Relaxed structures from a DFT study of a free-standing (110) film of 4 cation layers cut from non-polar orthorhombic (Pbcn) HfO2; indexed on a 4.9 × 5.7 × 5.2 Å cell, with 2 H2O taken up on each face per 39 Å² cell

They can include metastable forms, forms that only their symmetry keeps from distorting, and reference structures, such as a clean host or a free molecule. Many lattices were held, and may come from another functional. Learned potentials proposed many of the starting structures, and made any amorphous part.

A film (8 H, 16 Hf and 36 O atoms), relaxed in r2SCAN+rVV10:
60
Lattice="5.2045 0 0 0 7.5226 0 0 0 30.9" pbc="T T F"
H 2.361 1.6 6.995
H 0.232 5.361 6.995
O 3.031 2.12 7.445
O 4.767 5.88 7.446
H 2.337 3.664 7.988
H 0.256 7.424 7.989
O 0.378 0.652 8.618
O 2.215 4.415 8.617
Hf 3.879 1.7 9.2
Hf 3.919 5.46 9.2
O 4.799 3.508 9.404
O 3 7.269 9.404
O 2.181 2.095 10.325
O 0.413 5.856 10.326
Hf 1.316 0.141 10.541
Hf 1.279 3.903 10.541
O 4.819 1.191 11.101
O 2.981 4.952 11.102
O 2.21 0.075 12.359
O 0.386 3.835 12.359
Hf 3.909 1.125 12.918
Hf 3.892 4.887 12.919
O 2.996 2.93 13.137
O 4.807 6.691 13.137
O 0.399 1.52 14.042
O 2.198 5.281 14.042
Hf 1.298 3.332 14.258
Hf 1.301 7.094 14.258
O 3.004 0.611 14.818
O 4.799 4.374 14.818
O 2.197 3.268 16.078
O 0.403 7.028 16.079
Hf 3.904 0.548 16.639
Hf 3.901 4.309 16.638
O 4.802 2.359 16.854
O 3.004 6.121 16.855
O 2.206 0.95 17.759
O 0.395 4.711 17.759
Hf 1.292 2.755 17.978
Hf 1.31 6.516 17.978
O 4.816 0.045 18.537
O 2.991 3.805 18.537
O 0.383 2.689 19.795
O 2.221 6.451 19.795
Hf 3.886 3.74 20.355
Hf 3.923 7.501 20.355
O 3.021 1.787 20.571
O 4.789 5.548 20.571
O 0.403 0.374 21.492
O 2.202 4.135 21.493
Hf 1.323 2.181 21.696
Hf 1.284 5.944 21.696
O 4.825 3.23 22.278
O 2.987 6.99 22.28
H 2.865 0.218 22.908
H 4.945 3.981 22.907
O 2.171 1.761 23.451
O 0.434 5.524 23.45
H 2.837 2.281 23.905
H 4.971 6.044 23.902

A film (8 H, 16 Hf and 36 O atoms), relaxed in r2SCAN+rVV10:
60
Lattice="5.2045 0 0 0 7.5226 0 0 0 30.9" pbc="T T F"
H 2.728 2.653 6.997
H 5.067 6.413 6.999
O 2.903 1.833 7.466
O 4.895 5.593 7.467
H 1.14 1.101 8.034
H 1.45 4.865 8.035
O 0.455 0.741 8.633
O 2.137 4.504 8.632
Hf 3.871 1.69 9.195
Hf 3.925 5.451 9.196
O 4.764 3.508 9.426
O 3.033 7.269 9.426
O 2.21 2.112 10.361
O 0.382 5.874 10.361
Hf 1.321 0.138 10.561
Hf 1.273 3.9 10.561
O 4.824 1.17 11.11
O 2.975 4.93 11.11
O 2.215 0.074 12.371
O 0.381 3.833 12.372
Hf 3.913 1.127 12.928
Hf 3.888 4.889 12.928
O 2.998 2.93 13.159
O 4.804 6.691 13.159
O 0.403 1.52 14.051
O 2.194 5.281 14.051
Hf 1.298 3.332 14.273
Hf 1.3 7.094 14.273
O 3.007 0.609 14.831
O 4.797 4.372 14.831
O 2.196 3.265 16.092
O 0.403 7.025 16.093
Hf 3.903 0.542 16.652
Hf 3.902 4.303 16.652
O 4.802 2.353 16.867
O 3.003 6.114 16.868
O 2.205 0.943 17.772
O 0.396 4.705 17.773
Hf 1.292 2.749 17.992
Hf 1.31 6.51 17.992
O 4.814 0.036 18.551
O 2.993 3.796 18.552
O 0.384 2.68 19.809
O 2.219 6.442 19.809
Hf 3.886 3.728 20.37
Hf 3.923 7.488 20.37
O 3.022 1.775 20.586
O 4.789 5.536 20.585
O 0.403 0.363 21.507
O 2.202 4.124 21.507
Hf 1.323 2.17 21.711
Hf 1.283 5.932 21.711
O 4.824 3.216 22.294
O 2.987 6.975 22.296
H 2.864 0.207 22.921
H 4.946 3.97 22.92
O 2.179 1.749 23.461
O 0.425 5.513 23.461
H 2.855 2.268 23.903
H 4.951 6.031 23.899

A film (8 H, 16 Hf and 36 O atoms), relaxed in r2SCAN+rVV10:
60
Lattice="5.2045 0 0 0 7.5226 0 0 0 31" pbc="T T F"
H 2.753 2.627 7.016
H 5.052 6.389 7.019
O 2.92 1.813 7.496
O 4.887 5.573 7.497
H 1.142 1.08 8.069
H 1.457 4.844 8.07
O 0.459 0.724 8.672
O 2.141 4.487 8.672
Hf 3.875 1.676 9.232
Hf 3.929 5.437 9.233
O 4.769 3.494 9.465
O 3.038 7.256 9.464
O 2.215 2.098 10.397
O 0.386 5.86 10.398
Hf 1.326 0.124 10.6
Hf 1.277 3.886 10.599
O 4.83 1.159 11.147
O 2.977 4.919 11.148
O 2.221 0.064 12.41
O 0.384 3.823 12.41
Hf 3.917 1.12 12.964
Hf 3.893 4.882 12.964
O 3.002 2.922 13.196
O 4.81 6.683 13.196
O 0.406 1.512 14.091
O 2.2 5.273 14.09
Hf 1.303 3.324 14.312
Hf 1.305 7.086 14.313
O 3.011 0.604 14.867
O 4.801 4.366 14.866
O 2.2 3.262 16.132
O 0.41 7.021 16.132
Hf 3.908 0.541 16.686
Hf 3.907 4.301 16.686
O 4.805 2.352 16.908
O 3.011 6.114 16.909
O 2.21 0.943 17.802
O 0.401 4.704 17.803
Hf 1.294 2.745 18.034
Hf 1.319 6.506 18.035
O 4.828 0.043 18.588
O 2.99 3.802 18.588
O 0.381 2.708 19.852
O 2.235 6.47 19.851
Hf 3.886 3.744 20.398
Hf 3.935 7.505 20.399
O 2.996 1.77 20.602
O 4.827 5.531 20.6
O 0.443 0.375 21.534
O 2.175 4.135 21.535
Hf 1.336 2.193 21.767
Hf 1.283 5.954 21.766
O 4.753 3.146 22.326
O 3.071 6.904 22.327
H 4.071 2.79 22.93
H 3.755 6.548 22.929
O 2.291 2.057 23.504
O 0.325 5.819 23.502
H 2.459 1.243 23.984
H 0.158 5.003 23.98
